Relaxed crystal structures

Lu2Cr3O12 (Pbcn), relaxed in r2SCAN:
{"group": "Pnca", "cell": {"a": 9.622, "b": 13.158, "c": 9.533}, "sites": [["Lu", "8d", 0.4622, 0.381, 0.249], ["Cr", "4c", 0.25, 0, 0.471], ["Cr", "8d", 0.1175, 0.3546, 0.3976], ["O", "8d", 0.0944, 0.1435, 0.0676], ["O", "8d", 0.1338, 0.0557, 0.3722], ["O", "8d", 0.0136, 0.2701, 0.3274], ["O", "8d", 0.3252, 0.415, 0.0706], ["O", "8d", 0.0826, 0.4664, 0.3321], ["O", "8d", 0.2793, 0.3252, 0.3634]]}

Lu2Cr3O12 (Fddd), relaxed in r2SCAN:
{"group": "Fddd", "origin": 1, "cell": {"a": 9.941, "b": 29.774, "c": 6.133}, "sites": [["Lu", "16f", 0, 0.3304, 0], ["Cr", "8b", 0, 0, 0.5], ["Cr", "16f", 0, 0.3356, 0.5], ["O", "32h", 0.0957, 0.9679, 0.3489], ["O", "32h", 0.0883, 0.3053, 0.3358], ["O", "32h", 0.9063, 0.3662, 0.3296]]}

Lu2Cr3O12 (Fddd), relaxed in r2SCANh:
{"group": "Fddd", "origin": 1, "cell": {"a": 9.921, "b": 29.731, "c": 6.124}, "sites": [["Lu", "16f", 0, 0.3304, 0], ["Cr", "8b", 0, 0, 0.5], ["Cr", "16f", 0, 0.3356, 0.5], ["O", "32h", 0.0953, 0.9681, 0.3494], ["O", "32h", 0.0883, 0.3055, 0.3373], ["O", "32h", 0.907, 0.3661, 0.3296]]}

Lu2Cr2WO12 (Fddd), relaxed in r2SCAN:
{"group": "Fddd", "origin": 1, "cell": {"a": 10.111, "b": 30.699, "c": 6.159}, "sites": [["Lu", "16f", 0, 0.3321, 0], ["W", "8b", 0, 0, 0.5], ["Cr", "16f", 0, 0.3377, 0.5], ["O", "32h", 0.1025, 0.9658, 0.3401], ["O", "32h", 0.0889, 0.3081, 0.3409], ["O", "32h", 0.9091, 0.3671, 0.3271]]}

Lu3ScCr6O24 (C2), relaxed in r2SCAN:
{"group": "C2", "cell": {"a": 6.102, "b": 29.627, "c": 5.793, "beta": 121.65}, "sites": [["Sc", "2a", 0, 0.3294, 0], ["Lu", "2a", 0, 0.671, 0], ["Lu", "2b", 0, 0.4177, 0.5], ["Lu", "2b", 0, 0.0804, 0.5], ["Cr", "2a", 0, 0.4993, 0], ["Cr", "2b", 0, 0.2526, 0.5], ["Cr", "2a", 0, 0.8337, 0], ["Cr", "2a", 0, 0.1659, 0], ["Cr", "2b", 0, 0.911, 0.5], ["Cr", "2b", 0, 0.5859, 0.5], ["O", "4c", 0.4448, 0.9671, 0.1928], ["O", "4c", 0.252, 0.0317, 0.8079], ["O", "4c", 0.4156, 0.3036, 0.1729], ["O", "4c", 0.2461, 0.6963, 0.8214], ["O", "4c", 0.2363, 0.3647, 0.8106], ["O", "4c", 0.4232, 0.6351, 0.1887], ["O", "4c", 0.0539, 0.2847, 0.3037], ["O", "4c", 0.7471, 0.7202, 0.6906], ["O", "4c", 0.076, 0.9418, 0.3234], ["O", "4c", 0.7536, 0.0556, 0.6792], ["O", "4c", 0.2669, 0.8807, 0.6942], ["O", "4c", 0.577, 0.1168, 0.3117]]}

Lu3InCr6O24 (C2), relaxed in r2SCAN:
{"group": "C2", "cell": {"a": 6.157, "b": 29.624, "c": 5.898, "beta": 122.81}, "sites": [["In", "2a", 0, 0.3274, 0], ["Lu", "2a", 0, 0.6696, 0], ["Lu", "2b", 0, 0.4199, 0.5], ["Lu", "2b", 0, 0.0813, 0.5], ["Cr", "2a", 0, 0.4995, 0], ["Cr", "2b", 0, 0.2518, 0.5], ["Cr", "2a", 0, 0.8354, 0], ["Cr", "2a", 0, 0.1651, 0], ["Cr", "2b", 0, 0.9107, 0.5], ["Cr", "2b", 0, 0.586, 0.5], ["O", "4c", 0.4419, 0.9675, 0.1872], ["O", "4c", 0.2517, 0.0319, 0.8042], ["O", "4c", 0.4058, 0.3044, 0.1587], ["O", "4c", 0.2456, 0.6954, 0.8201], ["O", "4c", 0.2471, 0.3668, 0.7919], ["O", "4c", 0.4224, 0.6345, 0.1856], ["O", "4c", 0.0671, 0.2838, 0.3195], ["O", "4c", 0.7465, 0.7195, 0.699], ["O", "4c", 0.0761, 0.9422, 0.3306], ["O", "4c", 0.7541, 0.0555, 0.6793], ["O", "4c", 0.2715, 0.881, 0.7011], ["O", "4c", 0.5775, 0.1166, 0.3144]]}

Lu7InCr12O48 (C2), relaxed in r2SCAN:
{"group": "C2", "cell": {"a": 6.145, "b": 29.685, "c": 11.738, "beta": 122.2}, "sites": [["In", "2a", 0, 0.3274, 0], ["Lu", "2b", 0, 0.3306, 0.5], ["Lu", "2a", 0, 0.6697, 0], ["Lu", "2b", 0, 0.6696, 0.5], ["Lu", "4c", -0.0075, 0.4198, 0.2485], ["Lu", "4c", 0.0001, 0.0808, 0.2502], ["Cr", "2a", 0, 0.4998, 0], ["Cr", "2b", 0, 0.4998, 0.5], ["Cr", "4c", 0.0008, 0.2509, 0.25], ["Cr", "2a", 0, 0.8351, 0], ["Cr", "2b", 0, 0.836, 0.5], ["Cr", "2a", 0, 0.1647, 0], ["Cr", "2b", 0, 0.1648, 0.5], ["Cr", "4c", -0.0132, 0.9126, 0.2437], ["Cr", "4c", -0.0001, 0.5858, 0.2501], ["O", "4c", 0.4407, 0.9678, 0.0938], ["O", "4c", 0.4463, 0.9677, 0.5957], ["O", "4c", 0.2519, 0.032, 0.4041], ["O", "4c", 0.2531, 0.0321, 0.9026], ["O", "4c", 0.4057, 0.3044, 0.0803], ["O", "4c", 0.4256, 0.3054, 0.5879], ["O", "4c", 0.2466, 0.6952, 0.4111], ["O", "4c", 0.2467, 0.6951, 0.9109], ["O", "4c", 0.2333, 0.3665, 0.4061], ["O", "4c", 0.2494, 0.3666, 0.8967], ["O", "4c", 0.4228, 0.6341, 0.0933], ["O", "4c", 0.4231, 0.6342, 0.5933], ["O", "4c", 0.0628, 0.2837, 0.1584], ["O", "4c", 0.0584, 0.2823, 0.6551], ["O", "4c", 0.7467, 0.7184, 0.3465], ["O", "4c", 0.7466, 0.719, 0.8482], ["O", "4c", 0.0643, 0.9438, 0.1586], ["O", "4c", 0.0879, 0.943, 0.6683], ["O", "4c", 0.7531, 0.0555, 0.3391], ["O", "4c", 0.7533, 0.0554, 0.8386], ["O", "4c", 0.2547, 0.8832, 0.3422], ["O", "4c", 0.2804, 0.8816, 0.8518], ["O", "4c", 0.5769, 0.1165, 0.1569], ["O", "4c", 0.5771, 0.1164, 0.6566]]}

LaLu3Cr6O24 (C2), relaxed in r2SCAN:
{"group": "C2", "cell": {"a": 6.235, "b": 30.491, "c": 5.9, "beta": 122.16}, "sites": [["La", "2a", 0, 0.33, 0], ["Lu", "2a", 0, 0.6657, 0], ["Lu", "2b", 0, 0.4246, 0.5], ["Lu", "2b", 0, 0.0799, 0.5], ["Cr", "2a", 0, 0.5019, 0], ["Cr", "2b", 0, 0.2436, 0.5], ["Cr", "2a", 0, 0.8417, 0], ["Cr", "2a", 0, 0.1606, 0], ["Cr", "2b", 0, 0.9205, 0.5], ["Cr", "2b", 0, 0.5848, 0.5], ["O", "4c", 0.4457, 0.9707, 0.1903], ["O", "4c", 0.2554, 0.0332, 0.8089], ["O", "4c", 0.4461, 0.3112, 0.187], ["O", "4c", 0.2499, 0.6902, 0.8251], ["O", "4c", 0.2369, 0.3709, 0.8136], ["O", "4c", 0.425, 0.6309, 0.1871], ["O", "4c", 0.0573, 0.2751, 0.3147], ["O", "4c", 0.7457, 0.7125, 0.6939], ["O", "4c", 0.0726, 0.9496, 0.3212], ["O", "4c", 0.7503, 0.0552, 0.6742], ["O", "4c", 0.2609, 0.8902, 0.6785], ["O", "4c", 0.5748, 0.1145, 0.3127]]}

LuSb3O9 (P21/m), relaxed in r2SCAN:
{"group": "P2_1/m", "cell": {"a": 5.252, "b": 7.37, "c": 8.089, "beta": 93.91}, "sites": [["Lu", "2e", 0.0333, 0.25, 0.4331], ["Sb", "2a", 0, 0, 0], ["Sb", "4f", 0.4689, 0.0053, 0.6969], ["O", "2e", 0.12, 0.25, 0.9813], ["O", "2e", 0.3293, 0.25, 0.6524], ["O", "2e", 0.4028, 0.25, 0.3102], ["O", "4f", 0.141, 0.5648, 0.7786], ["O", "4f", 0.2595, 0.5433, 0.4717], ["O", "4f", 0.3267, 0.5676, 0.1128]]}

LaLu3Cr6O24 (P-1), relaxed in r2SCAN:
{"group": "P-1", "cell": {"a": 9.705, "b": 13.413, "c": 9.588, "alpha": 89.04, "beta": 89.77, "gamma": 90.67}, "sites": [["La", "2i", 0.4654, 0.3716, 0.2493], ["Lu", "2i", 0.0315, 0.6132, 0.2437], ["Lu", "2i", 0.4637, 0.1195, 0.7473], ["Lu", "2i", 0.0301, 0.8889, 0.7519], ["Cr", "2i", 0.2525, -0.0023, 0.4717], ["Cr", "2i", 0.2398, 0.496, 0.9693], ["Cr", "2i", 0.1007, 0.3497, 0.3907], ["Cr", "2i", 0.3835, 0.6451, 0.3864], ["Cr", "2i", 0.1177, 0.1473, 0.8926], ["Cr", "2i", 0.3711, 0.8661, 0.9085], ["O", "2i", 0.0996, 0.1318, 0.0618], ["O", "2i", 0.3992, 0.8541, 0.0761], ["O", "2i", 0.0581, 0.3506, 0.5558], ["O", "2i", 0.3791, 0.6449, 0.5568], ["O", "2i", 0.1418, 0.0581, 0.3744], ["O", "2i", 0.3628, 0.9407, 0.3719], ["O", "2i", 0.1634, 0.4451, 0.8357], ["O", "2i", 0.3729, 0.5624, 0.9159], ["O", "2i", 0.0084, 0.265, 0.3105], ["O", "2i", 0.4922, 0.7317, 0.3312], ["O", "2i", 0.0199, 0.2388, 0.839], ["O", "2i", 0.4682, 0.7884, 0.8242], ["O", "2i", 0.2919, 0.4086, 0.0765], ["O", "2i", 0.1323, 0.5685, 0.0506], ["O", "2i", 0.3348, 0.0772, 0.5698], ["O", "2i", 0.1709, 0.9166, 0.5722], ["O", "2i", 0.0755, 0.4603, 0.3215], ["O", "2i", 0.4363, 0.5368, 0.334], ["O", "2i", 0.0728, 0.0444, 0.8143], ["O", "2i", 0.4106, 0.979, 0.8552], ["O", "2i", 0.2637, 0.3216, 0.3787], ["O", "2i", 0.2298, 0.6662, 0.3242], ["O", "2i", 0.2788, 0.1743, 0.8555], ["O", "2i", 0.2085, 0.8428, 0.8761]]}

LaLu3Cr6O24 (P-1), relaxed in r2SCAN:
{"group": "P-1", "cell": {"a": 12.447, "b": 5.925, "c": 15.481, "alpha": 83.9, "beta": 78.3, "gamma": 57.89}, "sites": [["La", "2i", 0.2261, 0.7477, 0.0967], ["Lu", "2i", 0.7266, 0.7529, 0.0908], ["Lu", "2i", 0.3999, 0.7365, 0.4148], ["Lu", "2i", 0.8902, 0.7678, 0.412], ["Cr", "2i", 0.3136, 0.7463, 0.7502], ["Cr", "2i", 0.8166, 0.7516, 0.7354], ["Cr", "2i", 0.1465, 0.739, 0.4274], ["Cr", "2i", 0.6413, 0.7593, 0.4208], ["Cr", "2i", 0.4817, 0.7699, 0.0815], ["Cr", "2i", 0.9768, 0.7321, 0.0812], ["O", "2i", 0.2063, 0.9332, 0.6872], ["O", "2i", 0.7097, 0.9534, 0.6743], ["O", "2i", 0.2745, 0.5516, 0.8136], ["O", "2i", 0.7665, 0.5744, 0.7974], ["O", "2i", 0.4516, 0.5601, 0.6856], ["O", "2i", 0.9544, 0.5538, 0.6733], ["O", "2i", 0.3219, 0.9411, 0.8132], ["O", "2i", 0.8357, 0.9239, 0.7995], ["O", "2i", 0.036, 0.9142, 0.3678], ["O", "2i", 0.5301, 0.9307, 0.3623], ["O", "2i", 0.4354, 0.5901, 0.1435], ["O", "2i", 0.9258, 0.554, 0.1391], ["O", "2i", 0.2869, 0.5623, 0.368], ["O", "2i", 0.7805, 0.5908, 0.3598], ["O", "2i", -0.0074, 0.9116, 0.1429], ["O", "2i", 0.5022, 0.9516, 0.1388], ["O", "2i", 0.0954, 0.5553, 0.4887], ["O", "2i", 0.5906, 0.5669, 0.4799], ["O", "2i", 0.366, 0.945, 0.0205], ["O", "2i", 0.8616, 0.9207, 0.0218], ["O", "2i", 0.1704, 0.9259, 0.4863], ["O", "2i", 0.6631, 0.9473, 0.4807], ["O", "2i", 0.1235, 0.5529, 0.0206], ["O", "2i", 0.6273, 0.5821, 0.022]]}
